Relaxed surfaces of BaAl2I8 (P-4n2)

Miller indices refer to the conventional cell with roughly a = 9.9 Å, c = 11.0 Å. A slab's termination, or an adsorbate's site, needn't be the most stable one. Unless it was free, the lattice is the bulk crystal's, which may come from another functional.

A (111) slab (8 Al, 4 Ba and 32 I atoms), relaxed in r2SCAN with the first 16 atoms held:
44
Lattice="14.4072 0 0 7.2036 13.4349 0 0 0 26.5324" pbc="T T F"
I 20.161 11.992 10.978
I 8.718 2.352 11.34
I 12.893 2.718 11.573
Ba 7.204 5.71 11.746
I 15.857 11.547 11.678
I 12.95 8.732 11.872
I 8.661 9.098 12.104
I 4.016 4.275 12.552
I 11.22 11.931 13.981
I 15.865 7.108 14.428
I 5.746 7.474 14.661
Ba 14.407 10.496 14.786
I 8.653 4.659 14.854
I 12.893 0.053 14.96
I 8.718 0.419 15.192
I 12.958 4.214 15.554
I 11.33 2.031 7.929
I 8.624 11.096 8.298
I 13.139 11.244 8.519
I 5.748 3.983 8.826
I 16.021 4.138 8.966
Ba 14.571 0.931 9.116
I 16.044 8.286 9.092
I 5.884 8.081 9.334
I 10.397 5.709 9.845
Al 10.796 3.215 10.162
Al 3.713 3.316 10.199
Al 14.49 9.928 10.181
Al 7.252 10.039 10.206
I 3.442 0.774 10.356
I 3.442 1.997 16.177
Al 14.455 6.167 16.327
Al 10.917 12.89 16.333
Al 7.287 6.278 16.352
Al 18 12.991 16.37
I 17.6 10.497 16.687
I 13.088 8.125 17.199
Ba 14.571 1.84 17.417
I 8.841 7.92 17.44
I 8.817 12.068 17.566
I 12.952 12.223 17.706
I 5.936 4.962 18.014
I 15.828 5.11 18.234
I 11.33 0.74 18.603

A (212) slab (12 Al, 6 Ba and 48 I atoms), relaxed in r2SCAN with the first 30 atoms held:
66
Lattice="15.2443 0 0 -6.808 21.7386 0 0 0 29.3983" pbc="T T F"
I 7.007 1.758 12.129
Al -2.176 7.678 12.127
Al 5.446 7.659 12.134
I 2.494 16.051 12.865
Ba 1.628 5.284 13.026
I 5.303 5.488 13.458
I 6.48 9.575 13.476
I 0.145 19.578 13.65
Al 2.029 13.778 13.917
Al 9.651 13.76 13.924
I 7.767 18.743 13.961
I -3.568 15.291 14.232
I -1.142 7.104 14.395
I 10.116 11.352 14.613
Ba 9.25 0.51 14.801
I 9.009 4.083 15.003
I -3.779 20.41 15.065
I 4.054 12.82 15.151
I 12.925 0.638 15.262
I 7.821 14.783 15.37
I 1.387 2.711 15.513
I 3.843 19.039 15.576
I 0.199 13.948 15.681
Al -1.362 19.85 15.686
Al 6.26 19.868 15.679
I 2.494 6.503 16.416
Ba -5.18 17.474 16.577
I 6.48 0.027 17.028
I -1.505 17.678 17.01
I 0.145 10.03 17.202
I -0.592 2.302 8.116
I 1.038 21.447 8.594
I 10.032 3.198 9.67
I 7.007 7.504 10.084
Al 0.494 2.056 10.346
I -0.639 6.811 10.326
Al 8.839 1.113 10.401
I 2.722 3.435 10.388
I -5.771 21.452 11.081
I 3.084 8.251 11.437
Ba 9.292 9.829 11.497
I 8.949 13.522 11.474
I -2.478 10.208 11.669
I 3.739 21.393 11.765
I 10.687 6.72 12.052
I 14.233 3.142 12.179
I 1.318 12.051 12.248
Al 9.509 4.511 17.449
I 7.536 10.71 17.446
Al 2.06 4.194 17.508
I 11.656 5.93 17.693
Ba 2.363 12.504 18.025
I 7.362 19.243 17.979
I -3.561 11.703 18.377
I 7.682 6.022 18.507
I 9.744 2.277 18.59
I 4.172 3.372 18.608
Ba 9.939 8.611 19
I 0.15 4.406 19.149
I 3.922 9.458 19.132
Al -1.345 10.683 19.165
Al 6.063 10.758 19.527
I 5.354 13.194 19.971
I -2.027 8.66 20.568
I -0.086 12.414 20.593
I 7.505 9.79 21.419

A (110) slab (8 Al, 4 Ba and 32 I atoms), relaxed in r2SCAN with the first 20 atoms held:
44
Lattice="11.3404 0 0 0 14.4072 0 0 0 30.2072" pbc="T T F"
I 4.891 1.449 12.601
I 0.779 5.754 12.601
Al 2.835 7.218 13.016
Al 2.835 14.393 13.016
I 0.779 1.449 13.431
I 4.891 5.754 13.431
I 2.618 8.661 15.104
I 3.052 12.95 15.104
I 8.288 1.514 15.16
I 8.722 5.689 15.16
I 6.449 10.391 15.168
I 10.561 11.22 15.168
Ba 0 0 16.618
Al 8.505 3.602 16.604
Ba 5.67 7.204 16.618
Al 8.505 10.805 16.632
I 10.561 3.187 18.067
I 6.449 4.016 18.067
I 8.722 8.718 18.075
I 8.288 12.893 18.075
I 4.038 0.208 6.886
I 9.516 9.511 7.27
I 6.501 3.579 7.836
I 10.589 4.658 8.06
I 9.269 13.61 8.269
Al 8.808 11.24 9.035
Ba 5.938 0.278 9.388
Al 8.377 4.317 9.362
I 6.342 11.075 9.639
Ba 11.149 7.639 9.79
I 7.914 6.59 10.5
I 3.071 8.621 10.876
I 2.646 13.04 10.888
I 8.655 2.521 11.13
I 10.183 10.687 11.144
I 2.717 5.423 17.594
I 2.834 1.327 18.675
I 1.244 11.866 19.024
I 4.5 8.554 19.579
Al 3.038 13.463 19.642
Al 2.868 6.539 19.934
I 0.629 7.433 20.616
I 4.828 12.872 21.175
I 3.897 4.907 21.54

A (101) slab (8 Al, 4 Ba and 32 I atoms), relaxed in r2SCAN with the first 18 atoms held:
44
Lattice="10.1874 0 0 0 15.2443 0 0 0 31.4407" pbc="T T F"
I 8.372 2.215 13.65
I 6.909 9.837 13.65
Ba 5.094 0.814 14.044
Al 7.631 4.632 14.036
Ba 0 8.436 14.044
Al 7.651 12.254 14.036
I 5.134 4.489 14.52
I 10.147 12.111 14.52
I 1.815 0.573 15.479
I 3.279 8.195 15.479
I 8.959 5.666 15.962
I 6.322 13.288 15.962
I 5.054 1.68 17.647
I 0.04 9.302 17.647
Al 2.557 1.214 17.841
Al 2.537 8.837 17.841
I 1.229 3.24 18.663
I 3.865 10.862 18.663
I 1.187 6.366 8.428
I 3.907 13.988 8.428
I 0.571 0.684 10.286
I 4.523 8.306 10.286
Al 2.138 7.559 10.384
Al 2.956 15.181 10.384
I 4.426 2.029 10.971
I 0.668 9.651 10.971
I 7.976 6.172 12.074
I 7.306 13.794 12.074
I 1.896 6.001 12.502
I 3.198 13.623 12.502
I 3.132 7.036 19.641
I 1.962 14.659 19.641
I 8.13 6.302 19.782
I 7.151 13.924 19.782
Ba 9.362 1.289 20.635
Ba 5.919 8.911 20.635
I 6.236 2.928 21.41
I 9.045 10.55 21.41
Al 7.599 5.023 21.918
Al 7.682 12.645 21.918
I 9.792 4.122 22.905
I 5.489 11.744 22.905
I 6.32 6.643 23.443
I 8.961 14.265 23.443
